Relaxed crystal structures

Sc2CF (P4/mmm), relaxed in r2SCAN:
{"group": "P4/mmm", "cell": {"a": 3.301, "c": 4.554}, "sites": [["Sc", "1c", 0.5, 0.5, 0], ["Sc", "1b", 0, 0, 0.5], ["C", "1a", 0, 0, 0], ["F", "1d", 0.5, 0.5, 0.5]]}

Sc2PSe (P4/mmm), relaxed in r2SCAN:
{"group": "P4/mmm", "cell": {"a": 3.806, "c": 5.373}, "sites": [["Sc", "1c", 0.5, 0.5, 0], ["Sc", "1b", 0, 0, 0.5], ["P", "1a", 0, 0, 0], ["Se", "1d", 0.5, 0.5, 0.5]]}

Sc2NS (Fd-3m), relaxed in r2SCAN:
{"group": "Fd-3m", "origin": 2, "cell": {"a": 9.717}, "sites": [["Sc", "32e", 0.2655, 0.2655, 0.2655], ["N", "16d", 0.5, 0.5, 0.5], ["S", "16c", 0, 0, 0]]}
